Relaxed surfaces of SrBa6Br14 (R-3)

Miller indices refer to the conventional cell with roughly a = 14.3 Å, c = 13.3 Å. A slab's termination, or an adsorbate's site, needn't be the most stable one. Unless it was free, the lattice is the bulk crystal's, which may come from another functional.

A (0001) slab (18 Ba, 42 Br and 3 Sr atoms), relaxed in r2SCAN:
63
Lattice="14.3703 0 0 7.1851 12.445 0 0 0 27.0388" pbc="T T F"
Br 0 0 7.898
Br 5.141 1.787 7.9
Br 10.252 3.559 7.9
Br 6.162 7.1 7.9
Br 15.348 5.479 7.965
Br 11.441 8.858 7.965
Br 16.321 10.552 7.965
Ba 8.189 1.172 9.114
Ba 13.345 2.998 9.081
Ba 4.106 4.767 9.114
Ba 9.261 6.506 9.114
Ba 19.472 10.058 9.081
Ba 10.294 11.834 9.081
Sr 14.37 8.297 9.222
Br 11.275 0.587 10.177
Br 2.056 2.387 10.177
Br 12.345 5.967 10.225
Br 17.4 7.708 10.225
Br 8.224 9.471 10.177
Br 13.365 11.215 10.225
Br 7.185 4.148 10.283
Br 8.183 1.254 12.429
Br 13.34 2.961 12.393
Br 4.18 4.732 12.429
Br 9.193 6.459 12.429
Br 14.37 8.297 12.391
Br 19.506 10.072 12.393
Br 10.265 11.857 12.393
Ba 11.276 0.603 13.508
Ba 2.069 2.378 13.508
Sr 7.185 4.148 13.519
Ba 12.301 5.919 13.531
Ba 17.464 7.694 13.531
Ba 8.21 9.464 13.508
Ba 13.345 11.278 13.531
Br 0 0 14.648
Br 5.177 1.837 14.61
Br 10.191 3.565 14.61
Br 15.4 5.336 14.646
Br 6.188 7.043 14.61
Br 11.291 8.885 14.646
Br 16.42 10.669 14.646
Br 11.34 0.589 16.813
Br 2.025 2.33 16.813
Br 7.185 4.148 16.756
Br 8.19 9.527 16.813
Br 12.314 5.91 16.862
Br 17.465 7.71 16.862
Br 13.331 11.27 16.862
Sr 0 0 17.817
Ba 5.11 1.791 17.924
Ba 10.264 3.53 17.924
Ba 6.181 7.124 17.924
Ba 15.396 5.299 17.958
Ba 11.262 8.908 17.958
Ba 16.454 10.683 17.958
Br 8.208 1.197 19.139
Br 13.392 2.817 19.074
Br 4.118 4.738 19.139
Br 9.229 6.51 19.139
Br 14.37 8.297 19.14
Br 19.605 10.189 19.074
Br 10.114 11.884 19.074

A (21-31) slab (18 Ba, 42 Br and 3 Sr atoms), relaxed in r2SCAN:
63
Lattice="9.4071 0 0 4.7005 19.0075 0 0 0 27.0395" pbc="T T F"
Br 0.004 0.008 7.893
Br 4.722 2.735 7.905
Br 9.404 5.443 7.907
Br 9.266 10.848 7.95
Br 4.763 13.434 7.945
Br 9.405 16.275 7.895
Br 4.766 8.273 7.963
Ba 6.284 0.02 9.103
Ba 1.562 2.719 9.112
Ba 6.285 5.461 9.119
Ba 10.965 8.178 9.097
Ba 10.961 13.538 9.078
Ba 6.275 16.248 9.077
Sr 6.259 10.852 9.213
Br 3.143 5.451 10.199
Br 7.812 8.196 10.227
Br 3.168 10.859 10.205
Br 7.811 13.514 10.202
Br 12.539 16.274 10.17
Br 7.841 19.002 10.198
Br 7.846 2.73 10.287
Br 6.309 0.066 12.418
Br 1.503 2.719 12.431
Br 6.301 5.366 12.437
Br 10.966 8.137 12.411
Br 6.261 10.855 12.38
Br 10.976 13.579 12.389
Br 6.274 16.293 12.389
Ba 3.136 0.016 13.515
Sr 7.838 2.714 13.52
Ba 3.133 5.412 13.525
Ba 7.831 8.124 13.536
Ba 3.13 10.864 13.525
Ba 7.84 13.572 13.515
Ba 12.546 16.312 13.503
Br 9.375 0.062 14.603
Br 4.767 2.71 14.608
Br 9.367 5.363 14.621
Br 9.411 16.299 14.629
Br 4.696 8.143 14.65
Br 9.401 10.857 14.651
Br 4.709 13.581 14.66
Br 7.831 2.699 16.752
Br 3.129 5.434 16.842
Br 3.159 10.922 16.838
Br 7.802 13.578 16.835
Br 12.565 16.24 16.812
Br 7.827 18.985 16.841
Br 7.838 8.163 16.87
Sr 4.711 13.584 17.827
Ba 4.707 2.709 17.927
Ba 9.393 5.409 17.936
Ba 9.412 16.258 17.942
Ba 14.092 18.976 17.921
Ba 4.695 8.188 17.963
Ba 9.416 10.898 17.962
Br 1.548 2.693 19.134
Br 6.265 5.421 19.146
Br 10.972 8.161 19.144
Br 6.207 11.002 19.094
Br 11.111 13.588 19.09
Br 6.204 16.163 19.076
Br 10.973 18.993 19.133

A (14-50) slab (24 Ba, 56 Br and 4 Sr atoms), relaxed in r2SCAN:
84
Lattice="13.3015 0 0 4.4338 21.951 0 0 0 24.0748" pbc="T T F"
Br 7.683 3.154 7.843
Br 5.531 6.204 7.845
Br 10.075 18.774 7.809
Br 10.159 0.014 7.892
Br 1.014 2.968 7.908
Br 12.15 6.315 7.869
Br 9.997 9.363 7.863
Br 3.272 9.475 7.855
Br 7.736 12.6 7.875
Br 5.578 15.642 7.867
Br 16.705 18.972 7.897
Br 7.571 21.935 7.859
Br 14.407 12.554 7.988
Br 12.242 15.71 7.976
Ba 4.356 3.096 8.201
Ba 8.84 6.256 8.222
Ba 8.921 15.674 8.218
Ba 13.387 18.833 8.224
Ba 13.284 9.433 8.258
Ba 4.417 12.572 8.254
Sr 13.291 0 8.423
Ba 8.866 20.371 10.429
Ba 8.865 1.579 10.477
Ba 13.25 4.693 10.497
Ba 4.432 7.833 10.474
Ba 8.885 10.977 10.489
Sr 13.32 14.129 10.492
Ba 4.447 17.255 10.491
Br 5.534 1.545 10.716
Br 3.279 4.704 10.733
Br 10.089 14.107 10.741
Br 14.43 17.189 10.749
Br 7.768 17.25 10.725
Br 12.212 20.402 10.718
Br 12.179 1.555 10.805
Br 9.933 4.709 10.787
Br 7.755 7.829 10.769
Br 14.396 7.818 10.769
Br 5.553 10.966 10.755
Br 12.208 11.071 10.775
Br 3.254 14.142 10.778
Br 5.539 20.39 10.784
Br 1.099 3.133 13.35
Br 7.739 3.194 13.326
Br 5.614 6.241 13.297
Br 12.08 6.276 13.334
Br 9.962 9.312 13.299
Br 3.314 9.417 13.32
Br 7.773 12.565 13.306
Br 14.414 12.554 13.306
Br 5.588 15.679 13.342
Br 12.237 15.674 13.287
Br 9.991 18.828 13.27
Br 7.763 21.944 13.29
Br 16.635 18.838 13.359
Br 14.391 21.932 13.357
Ba 0.002 0.012 13.646
Ba 4.421 3.128 13.584
Sr 8.85 6.255 13.583
Ba 13.284 9.406 13.585
Ba 4.436 12.55 13.6
Ba 8.919 15.69 13.578
Ba 13.304 18.804 13.598
Sr 8.878 20.383 15.652
Ba 4.451 7.811 15.821
Ba 8.885 10.95 15.817
Ba 8.782 1.55 15.851
Ba 13.248 4.709 15.857
Ba 13.329 14.127 15.853
Ba 4.511 17.287 15.874
Br 9.927 4.673 16.099
Br 7.762 7.829 16.087
Br 5.464 1.411 16.178
Br 3.289 4.741 16.208
Br 14.433 7.783 16.199
Br 5.596 10.908 16.22
Br 12.172 11.02 16.212
Br 10.019 14.068 16.206
Br 3.337 14.179 16.229
Br 14.486 17.229 16.232
Br 7.854 17.415 16.166
Br 5.731 20.399 16.216
Br 12.01 20.369 16.183
Br 12.094 1.609 16.266

A (21-34) slab (24 Ba, 56 Br and 4 Sr atoms), relaxed in r2SCAN with the first 42 atoms held:
84
Lattice="9.4071 0 0 3.1378 31.0427 0 0 0 24.072" pbc="T T F"
Br 3.1 21.091 10.615
Br 9.445 23.26 10.615
Ba 9.399 0.016 10.665
Br 3.131 1.108 10.68
Br 9.369 3.349 10.741
Ba 3.138 4.433 10.7
Br 6.307 5.518 10.741
Br 3.134 7.757 10.677
Ba 6.288 8.868 10.692
Br 9.403 10.055 10.679
Br 6.343 12.224 10.681
Sr 9.407 13.305 10.678
Br 3.065 14.385 10.676
Br 9.411 16.554 10.677
Ba 3.119 17.741 10.665
Br 6.273 18.852 10.679
Ba 6.269 22.176 10.657
Br 6.276 25.501 10.676
Ba 9.416 26.593 10.692
Br 3.139 27.714 10.676
Br 9.406 29.938 10.681
Br 1.531 12.222 13.331
Br 7.876 14.391 13.331
Ba 4.719 -0.001 13.407
Br 7.835 1.186 13.395
Br 4.774 3.355 13.396
Sr 7.838 4.436 13.394
Br 1.496 5.516 13.391
Br 7.842 7.685 13.393
Ba 1.55 8.872 13.38
Br 4.705 9.983 13.395
Ba 4.7 13.307 13.372
Br 4.707 16.632 13.392
Ba 7.847 17.724 13.407
Br 10.977 18.845 13.391
Br 7.837 21.069 13.396
Ba 10.967 22.189 13.38
Br 4.7 23.282 13.396
Ba 4.707 26.607 13.415
Br 4.703 29.931 13.393
Br 10.938 25.523 13.457
Br 7.876 27.692 13.457
Br 7.811 1.132 7.91
Br 4.73 3.31 7.928
Br 1.53 5.568 7.931
Br 7.857 7.748 7.935
Br 4.663 10.018 7.924
Br 4.755 16.613 7.918
Br 10.975 18.971 7.926
Br 7.973 21.115 7.92
Br 4.583 23.221 7.909
Br 10.979 25.36 7.921
Br 7.806 27.721 7.922
Br 4.725 29.885 7.908
Br 1.565 12.206 8.008
Br 7.847 14.433 8.011
Ba 1.555 8.894 8.149
Ba 7.878 17.761 8.148
Ba 4.68 26.559 8.123
Ba 7.831 31.033 8.129
Ba 7.838 4.437 8.162
Ba 4.711 13.315 8.166
Sr 10.976 22.173 8.241
Sr 9.407 26.609 15.831
Ba 3.127 4.426 15.906
Ba 6.283 8.846 15.923
Ba 9.408 13.303 15.91
Ba 3.145 17.75 15.943
Ba 6.296 22.224 15.949
Ba 12.505 31.022 15.924
Br 9.398 3.307 16.061
Br 6.273 5.534 16.064
Br 3.175 7.723 16.148
Br 9.388 9.993 16.137
Br 6.308 12.172 16.141
Br 3.108 14.431 16.144
Br 9.408 29.812 16.146
Br 3.084 1.127 16.154
Br 9.434 16.608 16.162
Br 6.251 18.898 16.164
Br 3.17 21.061 16.15
Br 9.404 23.423 16.151
Br 6.393 25.562 16.163
Br 3.003 27.667 16.152
